Relaxed surfaces of La2Ga2I (P63/mmc)

Miller indices refer to the conventional cell with roughly a = 4.3 Å, c = 17.8 Å. A slab's termination, or an adsorbate's site, needn't be the most stable one. Unless it was free, the lattice is the bulk crystal's, which may come from another functional.

A (0001) slab (4 Ga, 2 I and 4 La atoms), relaxed in r2SCAN+rVV10 with the first 5 atoms held:
10
Lattice="4.2617 0 0 -2.1309 3.6908 0 0 0 31.0443" pbc="T T F"
La 2.131 1.23 11.998
I 0 0 14.348
La 0 2.461 16.697
Ga 0 0 18.786
Ga 2.131 1.23 18.786
La 2.131 1.23 7.789
Ga 0 0 9.727
Ga 0 2.461 10.061
La 0 2.461 20.96
I 0 0 23.12

A (11-23) slab (24 Ga, 12 I and 24 La atoms), relaxed in r2SCAN+rVV10 with the first 23 atoms held:
60
Lattice="7.3815 0 0 3.6908 18.8693 0 0 0 28.0822" pbc="T T F"
La 2.461 0.767 11.83
I 3.691 7.63 12.036
La 4.921 14.493 12.243
Ga 4.921 2.732 12.537
Ga 7.382 2.732 12.537
La 8.612 9.84 12.832
I 7.382 16.704 13.039
La 2.461 4.698 13.245
Ga 3.691 11.806 13.54
Ga 6.151 11.806 13.54
La 6.151 0.045 13.835
I 7.382 6.908 14.041
La 8.612 13.771 14.248
Ga 1.23 2.01 14.542
Ga 3.691 2.01 14.542
La 4.921 9.118 14.837
I 3.691 15.982 15.044
La 6.151 3.976 15.25
Ga 2.461 11.084 15.545
Ga 7.382 11.084 15.545
La 6.151 18.192 15.839
I 3.691 6.186 16.046
La 4.921 13.05 16.252
La 2.548 2.431 7.947
Ga 7.388 4.073 8.33
Ga 4.921 4.361 8.441
La 8.535 11.562 8.914
I 7.373 18.243 8.852
La 2.423 5.956 9.207
Ga 3.682 13.17 9.339
Ga 6.151 13.432 9.441
I 7.449 8.46 9.811
La 6.121 1.505 9.893
La 8.596 15.135 10.2
Ga 1.204 3.489 10.534
Ga 3.732 3.473 10.531
La 4.947 10.59 10.888
I 3.69 17.435 10.95
La 6.176 5.441 11.227
Ga 2.487 12.595 11.531
Ga 7.349 12.551 11.526
Ga 4.9 1.279 16.565
Ga 7.424 1.256 16.57
La 8.59 8.378 16.839
I 7.394 15.237 17.121
La 2.485 3.236 17.292
Ga 6.172 10.295 17.549
Ga 3.651 10.32 17.552
La 9.865 17.562 17.909
I 7.374 5.396 18.125
La 8.638 12.299 18.187
Ga 3.696 0.425 18.66
Ga 1.213 0.518 18.721
La 4.904 7.738 18.906
La 6.092 2.359 19.182
I 3.707 14.42 19.234
Ga 2.452 9.468 19.646
Ga 7.362 9.703 19.731
I 3.838 4.705 20.064
La 4.828 11.352 20.152

A (10-14) slab (16 Ga, 8 I and 16 La atoms), relaxed in r2SCAN+rVV10:
40
Lattice="4.2617 0 0 0 23.0897 0 0 0 26.0452" pbc="T T F"
Ga 0 2.259 8.157
La 2.131 4.267 8.31
I 0 7.059 8.396
I 0 18.505 8.616
La 0 21.895 8.6
Ga 2.131 1.07 8.747
Ga 2.131 12.916 8.832
La 0 14.987 9.14
La 2.131 9.586 9.378
Ga 0 12.011 9.777
Ga 2.131 22.782 10.901
La 2.131 19.44 11.165
La 0 1.924 11.256
I 2.131 4.548 11.498
I 2.131 16.07 11.507
Ga 0 10.349 11.595
Ga 0 21.749 11.656
La 0 7.135 11.936
La 2.131 12.71 12.081
Ga 2.131 9.479 12.487
Ga 0 20.182 13.558
La 0 16.951 13.964
La 2.131 22.526 14.109
Ga 2.131 7.912 14.389
I 0 2.023 14.547
I 0 13.59 14.538
Ga 2.131 19.312 14.451
La 2.131 4.647 14.789
La 0 10.221 14.88
Ga 0 6.879 15.144
Ga 2.131 17.65 16.268
La 0 20.075 16.667
La 2.131 14.674 16.905
Ga 0 16.745 17.213
Ga 0 5.501 17.299
La 2.131 7.765 17.445
I 2.131 11.156 17.429
I 2.131 22.601 17.65
La 0 2.304 17.735
Ga 2.131 4.312 17.888

A (11-20) slab (20 Ga, 10 I and 20 La atoms), relaxed in r2SCAN+rVV10:
50
Lattice="7.3815 0 0 0 17.7535 0 0 0 24.1634" pbc="T T F"
I 0 0 7.724
Ga 4.851 4.438 7.654
Ga 7.331 4.438 7.673
I 0 8.877 7.724
Ga 0.051 13.315 7.673
Ga 2.53 13.315 7.654
La 2.362 2.538 7.845
La 2.362 6.338 7.845
La 5.02 11.415 7.845
La 5.02 15.215 7.845
I 3.691 0 9.803
I 3.691 8.877 9.803
La 6.148 2.347 9.905
Ga 1.184 4.438 9.946
Ga 3.708 4.438 9.925
La 6.148 6.53 9.905
La 1.234 11.224 9.905
Ga 3.674 13.315 9.925
Ga 6.198 13.315 9.946
La 1.234 15.407 9.905
I 0 0 12.082
La 2.462 2.336 12.082
Ga 4.903 4.438 12.082
Ga 7.355 4.438 12.082
La 2.462 6.541 12.082
I 0 8.877 12.082
La 4.92 11.212 12.082
Ga 0.027 13.315 12.082
Ga 2.479 13.315 12.082
La 4.92 15.418 12.082
Ga 1.184 4.438 14.217
Ga 3.708 4.438 14.238
Ga 3.674 13.315 14.238
Ga 6.198 13.315 14.217
La 6.148 2.347 14.259
La 6.148 6.53 14.259
La 1.234 11.224 14.259
La 1.234 15.407 14.259
I 3.691 0 14.361
I 3.691 8.877 14.361
La 2.362 2.538 16.319
La 2.362 6.338 16.319
La 5.02 11.415 16.319
La 5.02 15.215 16.319
I 0 0 16.44
I 0 8.877 16.44
Ga 4.851 4.438 16.51
Ga 7.331 4.438 16.49
Ga 0.051 13.315 16.49
Ga 2.53 13.315 16.51

A (1 0 -1 14) slab (36 Ga, 18 I and 36 La atoms), relaxed in r2SCAN+rVV10 with the first 40 atoms held:
90
Lattice="4.2617 0 0 0 54.6354 0 0 0 28.6093" pbc="T T F"
Ga 0 20.616 12.194
La 2.131 27.112 12.171
I 2.131 6.375 12.394
I 0 33.693 12.394
La 2.131 40.273 12.617
Ga 0 46.77 12.594
La 2.131 11.792 13.017
Ga 0 18.289 12.994
Ga 2.131 45.606 12.994
La 0 52.103 12.971
Ga 2.131 17.125 13.394
La 0 23.621 13.371
I 0 2.884 13.594
I 2.131 30.202 13.594
La 0 36.783 13.816
Ga 2.131 43.279 13.793
La 0 8.302 14.216
Ga 2.131 14.798 14.193
Ga 0 42.116 14.193
La 2.131 48.612 14.17
Ga 0 13.635 14.593
La 2.131 20.131 14.57
I 0 26.712 14.793
I 2.131 54.029 14.793
La 2.131 33.292 15.016
Ga 0 39.789 14.993
La 2.131 4.811 15.415
Ga 0 11.308 15.392
Ga 2.131 38.625 15.392
La 0 45.122 15.369
Ga 2.131 10.144 15.792
La 0 16.64 15.769
I 2.131 23.221 15.992
I 0 50.539 15.992
La 0 29.802 16.215
Ga 2.131 36.298 16.192
La 0 1.321 16.615
Ga 2.131 7.817 16.592
Ga 0 35.135 16.592
La 2.131 41.631 16.569
La 2.131 54.281 7.933
La 2.131 25.782 8.312
La 0 50.755 8.972
Ga 0 1.462 9.251
La 0 22.319 9.315
Ga 2.131 2.788 9.375
Ga 2.131 28.932 9.513
Ga 0 27.661 9.934
La 2.131 47.211 10.166
Ga 2.131 52.527 10.426
Ga 0 53.826 10.379
Ga 0 25.253 10.499
La 0 4.353 10.638
La 2.131 18.691 10.575
La 0 30.523 10.917
Ga 2.131 24.133 11.094
I 0 9.995 11.257
I 2.131 37.334 11.266
La 0 43.771 11.346
Ga 2.131 50.304 11.532
Ga 2.131 21.708 11.588
Ga 0 49.042 11.612
La 2.131 0.907 11.839
La 0 15.31 11.755
Ga 0 6.6 16.922
I 0 19.697 17.03
I 2.131 47.043 17.044
La 2.131 13.166 17.064
La 2.131 26.381 17.446
Ga 0 32.829 17.491
Ga 2.131 31.61 17.744
La 2.131 52.52 17.765
La 0 38.141 17.875
Ga 2.131 3.053 18.014
Ga 0 4.343 17.976
La 0 9.64 18.245
I 2.131 16.205 18.246
I 0 43.508 18.224
Ga 2.131 29.261 18.534
Ga 0 27.957 18.819
La 2.131 34.675 19.029
Ga 0 54.071 19.062
Ga 2.131 0.777 19.15
La 2.131 6.191 19.381
I 0 12.654 19.516
I 2.131 40.021 19.477
La 0 31.076 20.067
La 0 2.582 20.48
I 2.131 9.068 20.793
I 0 36.4 20.807

A (0001) slab (8 Ga, 4 I and 8 La atoms), relaxed in r2SCAN+rVV10:
20
Lattice="4.2617 0 0 0 7.3815 0 0 0 33.3935" pbc="T T F"
I 0 7.369 7.845
La 0 2.337 10.175
La 2.131 6.256 10.17
Ga 2.131 3.703 12.048
Ga 0 7.366 12.209
Ga 2.131 1.244 12.411
Ga 0 4.903 12.412
La 0 2.46 14.367
La 2.131 6.15 14.382
I 0 0.005 16.702
I 2.131 3.685 16.692
La 2.131 1.231 19.027
La 0 4.922 19.011
Ga 0 2.446 20.982
Ga 2.131 6.169 20.982
Ga 2.131 3.707 21.185
Ga 0 7.369 21.346
La 2.131 1.354 23.219
La 0 4.816 23.224
I 2.131 3.704 25.548

A (10-15) slab (40 Ga, 20 I and 40 La atoms), relaxed in r2SCAN+rVV10:
100
Lattice="4.2617 0 0 0 51.2143 0 0 0 28.434" pbc="T T F"
I 0 6.624 7.625
Ga 0 37.849 8.538
Ga 2.131 12.305 8.581
La 2.131 8.913 8.659
La 0 34.545 8.676
I 0 17.774 9.112
La 2.131 39.866 9.144
I 2.131 43.363 9.109
La 0 14.305 9.171
Ga 0 24.553 9.285
Ga 2.131 50.147 9.279
Ga 0 11.27 9.392
La 0 21.099 9.427
La 2.131 46.693 9.424
Ga 2.131 36.871 9.453
La 0 0.917 9.592
La 2.131 26.532 9.618
Ga 2.131 23.311 9.768
Ga 0 48.906 9.767
I 2.131 3.602 10.008
I 0 29.255 9.953
La 0 6.114 10.985
Ga 0 9.405 11.001
La 2.131 31.725 11.016
Ga 2.131 34.964 10.988
Ga 2.131 8.385 11.715
La 2.131 11.669 11.736
I 2.131 15.05 11.702
La 0 37.275 11.74
I 0 40.653 11.671
La 2.131 18.404 11.797
Ga 2.131 21.769 11.816
Ga 0 34.04 11.78
La 0 44.004 11.788
Ga 0 47.365 11.815
La 0 23.95 12.339
La 2.131 49.55 12.331
Ga 0 20.658 12.46
Ga 2.131 46.262 12.458
I 0 0.883 12.802
I 2.131 26.504 12.818
Ga 2.131 6.642 13.447
Ga 0 32.245 13.447
La 2.131 3.393 13.457
La 0 29.019 13.451
Ga 0 5.628 14.151
La 0 8.897 14.186
I 0 12.309 14.217
La 0 15.72 14.248
Ga 2.131 31.267 14.19
La 2.131 34.509 14.212
I 2.131 37.916 14.217
La 2.131 41.322 14.222
Ga 2.131 44.564 14.244
Ga 0 18.989 14.283
Ga 2.131 17.975 14.987
La 2.131 21.224 14.977
Ga 0 43.587 14.987
La 0 46.812 14.983
I 0 23.734 15.632
I 2.131 49.327 15.616
Ga 0 3.959 15.974
Ga 2.131 29.569 15.976
La 0 0.667 16.095
La 2.131 26.281 16.103
Ga 2.131 2.848 16.618
La 2.131 6.213 16.637
Ga 0 28.466 16.619
La 0 31.827 16.646
I 2.131 9.567 16.732
La 2.131 12.948 16.698
Ga 2.131 16.232 16.719
La 0 38.556 16.694
Ga 0 41.792 16.654
I 0 35.178 16.763
Ga 0 15.212 17.433
La 0 18.503 17.449
Ga 2.131 40.868 17.446
La 2.131 44.106 17.418
I 2.131 21.015 18.426
I 0 46.576 18.481
Ga 2.131 1.306 18.666
Ga 0 26.925 18.667
La 0 23.7 18.842
La 2.131 49.299 18.816
La 0 3.518 19.007
Ga 0 13.347 19.042
La 2.131 29.138 19.01
Ga 2.131 38.96 18.981
Ga 0 0.064 19.149
Ga 2.131 25.684 19.155
I 0 6.843 19.322
La 0 10.312 19.263
I 2.131 32.469 19.325
La 2.131 35.966 19.29
La 2.131 15.704 19.775
La 0 41.286 19.758
Ga 2.131 12.312 19.853
Ga 0 37.983 19.896
I 0 17.993 20.809

A (10-13) slab (32 Ga, 16 I and 32 La atoms), relaxed in r2SCAN+rVV10:
80
Lattice="4.2617 0 0 0 41.8464 0 0 0 28.1665" pbc="T T F"
I 0 41.833 7.911
Ga 0 15.38 8.514
La 2.131 17.439 8.56
Ga 2.131 36.479 8.758
La 0 38.584 8.757
I 2.131 9.568 9.029
I 0 30.635 9.072
La 0 6.808 9.284
La 2.131 27.865 9.29
Ga 2.131 4.794 9.372
Ga 0 25.854 9.354
La 0 12.194 9.608
Ga 2.131 14.639 9.601
La 2.131 33.248 9.725
Ga 0 35.714 9.809
La 2.131 1.417 10.12
Ga 2.131 24.761 10.099
Ga 0 3.827 10.247
La 0 22.479 10.16
I 0 19.106 10.663
I 2.131 39.964 11.022
Ga 2.131 13.299 11.653
La 0 15.746 11.718
Ga 0 34.283 11.812
La 2.131 36.682 11.988
Ga 0 2.459 12.324
I 0 7.558 12.414
Ga 2.131 23.61 12.363
I 2.131 28.533 12.433
La 2.131 4.891 12.51
La 2.131 10.209 12.54
La 0 25.886 12.471
La 0 31.163 12.591
Ga 0 12.633 12.712
Ga 2.131 33.559 12.83
La 2.131 20.328 13.096
Ga 0 22.695 13.239
La 0 41.217 13.316
Ga 2.131 1.833 13.39
I 2.131 17.023 13.94
I 0 37.935 14.227
Ga 0 11.278 14.776
La 2.131 13.741 14.851
Ga 2.131 32.263 14.927
La 0 34.629 15.071
Ga 0 21.399 15.337
Ga 2.131 0.478 15.454
La 0 2.902 15.627
La 2.131 23.794 15.575
La 0 8.22 15.657
I 0 26.424 15.733
La 2.131 29.072 15.695
I 2.131 5.553 15.753
Ga 2.131 10.652 15.842
Ga 0 31.348 15.803
La 0 18.276 16.178
Ga 2.131 20.674 16.355
La 2.131 39.211 16.449
Ga 0 41.658 16.513
I 0 14.994 17.144
I 2.131 35.851 17.504
Ga 2.131 9.284 17.92
La 0 11.694 18.047
La 2.131 32.478 18.007
Ga 0 30.196 18.068
Ga 2.131 19.244 18.357
La 0 21.709 18.441
La 2.131 0.917 18.558
Ga 0 40.318 18.566
Ga 0 8.317 18.794
Ga 2.131 29.103 18.812
La 2.131 6.303 18.882
La 0 27.093 18.876
I 0 3.543 19.138
I 2.131 24.323 19.095
La 2.131 16.373 19.409
Ga 0 18.478 19.408
La 0 37.518 19.606
Ga 2.131 39.577 19.653
I 2.131 13.124 20.256

A (10-12) slab (12 Ga, 6 I and 12 La atoms), relaxed in r2SCAN+rVV10:
30
Lattice="4.2617 0 0 0 19.2269 0 0 0 26.5316" pbc="T T F"
La 0 13.127 7.994
Ga 2.131 11.107 8.149
Ga 0 10.38 9.264
I 0 5.409 9.439
La 2.131 8.096 9.593
I 2.131 15.096 9.739
La 2.131 2.793 10.263
Ga 0 0.818 10.634
La 2.131 11.893 11.23
Ga 0 9.592 11.611
Ga 2.131 19.104 11.556
La 0 16.811 11.865
Ga 2.131 8.79 12.587
La 0 6.509 12.808
I 2.131 3.946 13.266
I 0 13.559 13.266
La 0 1.383 13.724
Ga 2.131 18.328 13.945
La 0 10.307 14.666
Ga 0 17.527 14.921
Ga 2.131 8.015 14.975
La 2.131 15.225 15.301
Ga 0 7.074 15.898
La 2.131 5.099 16.268
I 2.131 12.023 16.793
La 2.131 19.022 16.939
I 0 2.483 17.093
Ga 0 16.738 17.268
Ga 2.131 16.011 18.382
La 0 13.991 18.538

A (11-22) slab (20 Ga, 10 I and 20 La atoms), relaxed in r2SCAN+rVV10:
50
Lattice="7.3815 0 0 0 18.2578 0 0 0 26" pbc="T T F"
I 0.136 0.034 7.783
La 2.43 2.399 8.446
La 1.108 11.814 8.417
Ga 4.92 4.314 8.686
Ga 0.013 4.359 8.713
Ga 3.644 13.462 8.71
Ga 6.108 13.715 8.794
La 2.447 6.112 9.266
La 1.183 15.494 9.345
I 0.052 8.775 9.555
I 3.709 17.804 9.842
La 6.202 1.769 10.402
La 4.92 11.026 10.446
Ga 1.239 3.789 10.906
Ga 3.768 3.821 10.9
Ga 7.31 13.042 10.936
Ga 2.445 13.114 10.939
La 6.198 5.859 11.36
La 4.88 15.051 11.51
I 3.668 8.133 11.743
I 0.044 17.255 12.025
La 1.202 10.447 12.387
La 2.512 1.284 12.528
Ga 0.032 3.321 13
Ga 4.964 3.321 13
Ga 3.64 12.45 13
Ga 6.107 12.45 13
La 2.512 5.358 13.472
La 1.202 14.453 13.613
I 0.044 7.645 13.975
I 3.668 16.766 14.257
La 4.88 9.849 14.49
La 6.198 0.783 14.64
Ga 3.768 2.821 15.1
Ga 1.239 2.853 15.094
Ga 2.445 11.786 15.061
Ga 7.31 11.858 15.064
La 6.202 4.873 15.598
La 4.92 13.874 15.554
I 3.709 7.096 16.158
I 0.052 16.124 16.445
La 2.447 0.53 16.734
La 1.183 9.406 16.655
Ga 6.108 11.185 17.206
Ga 0.013 2.283 17.287
Ga 4.92 2.328 17.314
Ga 3.644 11.438 17.29
La 2.43 4.243 17.554
La 1.108 13.086 17.583
I 0.136 6.608 18.217

A (10-15) slab (20 Ga, 10 I and 20 La atoms), relaxed in r2SCAN+rVV10 with the first 19 atoms held:
50
Lattice="4.2617 0 0 2.1309 25.6072 0 0 0 28.8605" pbc="T T F"
Ga 4.262 9.231 12.511
La 4.262 6.01 12.711
Ga 2.131 21.592 12.938
La 2.131 18.37 13.138
La 2.131 11.566 13.164
I 2.131 14.968 13.151
Ga 2.131 8.345 13.364
La 4.262 23.927 13.59
Ga 4.262 20.705 13.791
I 4.262 0.835 14.43
Ga 2.131 6.572 15.07
La 2.131 3.35 15.27
Ga 4.262 18.932 15.496
La 4.262 8.907 15.723
I 4.262 12.309 15.71
La 4.262 15.71 15.697
Ga 4.262 5.685 15.923
La 2.131 21.267 16.149
Ga 2.131 18.045 16.349
Ga 4.262 1.662 8.092
La 2.131 23.821 8.089
Ga 2.131 0.408 8.555
La 2.131 3.611 8.591
I 4.262 6.303 9.094
Ga 2.131 12.119 10.028
La 2.131 8.71 10.248
I 4.262 17.63 10.512
Ga 4.262 24.424 10.524
La 4.262 14.124 10.621
La 4.262 20.979 10.592
Ga 4.262 11.059 10.822
La 4.262 0.989 11.12
Ga 2.131 23.264 11.096
I 2.131 3.531 11.865
I 4.262 23.742 16.997
La 4.262 0.679 17.737
Ga 4.262 3.952 17.689
Ga 2.131 16.21 18.032
La 2.131 6.26 18.328
I 2.131 9.673 18.283
La 2.131 13.14 18.261
Ga 2.131 2.864 18.376
La 4.262 18.561 18.611
Ga 4.262 15.154 18.829
I 2.131 20.952 19.775
Ga 2.131 1.238 20.326
La 4.262 23.635 20.271
La 4.262 3.48 20.737
Ga 2.131 25.578 20.751
I 4.262 6.725 20.918

A (10-15) slab (20 Ga, 10 I and 20 La atoms), relaxed in r2SCAN+rVV10 with the first 18 atoms held:
50
Lattice="4.2617 0 0 2.1309 25.6072 0 0 0 27.7943" pbc="T T F"
Ga 2.131 18.045 11.658
I 4.262 23.782 12.298
Ga 4.262 3.912 12.938
La 4.262 0.69 13.138
Ga 2.131 16.272 13.364
La 2.131 6.247 13.59
I 2.131 9.649 13.577
La 2.131 13.051 13.564
Ga 2.131 3.025 13.791
La 4.262 18.607 14.017
Ga 4.262 15.386 14.217
I 2.131 21.122 14.857
Ga 2.131 1.252 15.496
La 4.262 23.638 15.697
Ga 4.262 13.612 15.923
La 4.262 3.587 16.149
I 4.262 6.989 16.136
La 4.262 10.391 16.123
Ga 4.262 9.484 7.917
La 4.262 6.151 8.104
I 2.131 15.044 8.325
La 2.131 11.507 8.51
Ga 2.131 21.927 8.503
La 2.131 18.415 8.569
Ga 2.131 8.487 8.804
Ga 4.262 20.674 8.938
La 4.262 23.876 9.017
I 4.262 0.913 9.568
Ga 2.131 6.617 10.4
La 2.131 3.368 10.548
Ga 4.262 19.045 10.874
I 4.262 12.348 11.012
La 4.262 15.718 10.964
La 4.262 8.941 11.109
Ga 4.262 5.687 11.217
La 2.131 21.247 11.536
Ga 4.262 0.252 16.284
La 2.131 15.936 16.619
Ga 2.131 12.685 16.78
I 4.262 18.439 17.497
La 2.131 21.028 18.183
Ga 2.131 24.245 18.249
Ga 2.131 10.844 18.44
La 2.131 0.897 18.597
La 2.131 7.794 18.67
Ga 4.262 22.983 18.714
I 2.131 4.266 18.798
La 4.262 13.255 19.055
Ga 4.262 9.803 19.257
I 2.131 15.582 20.004
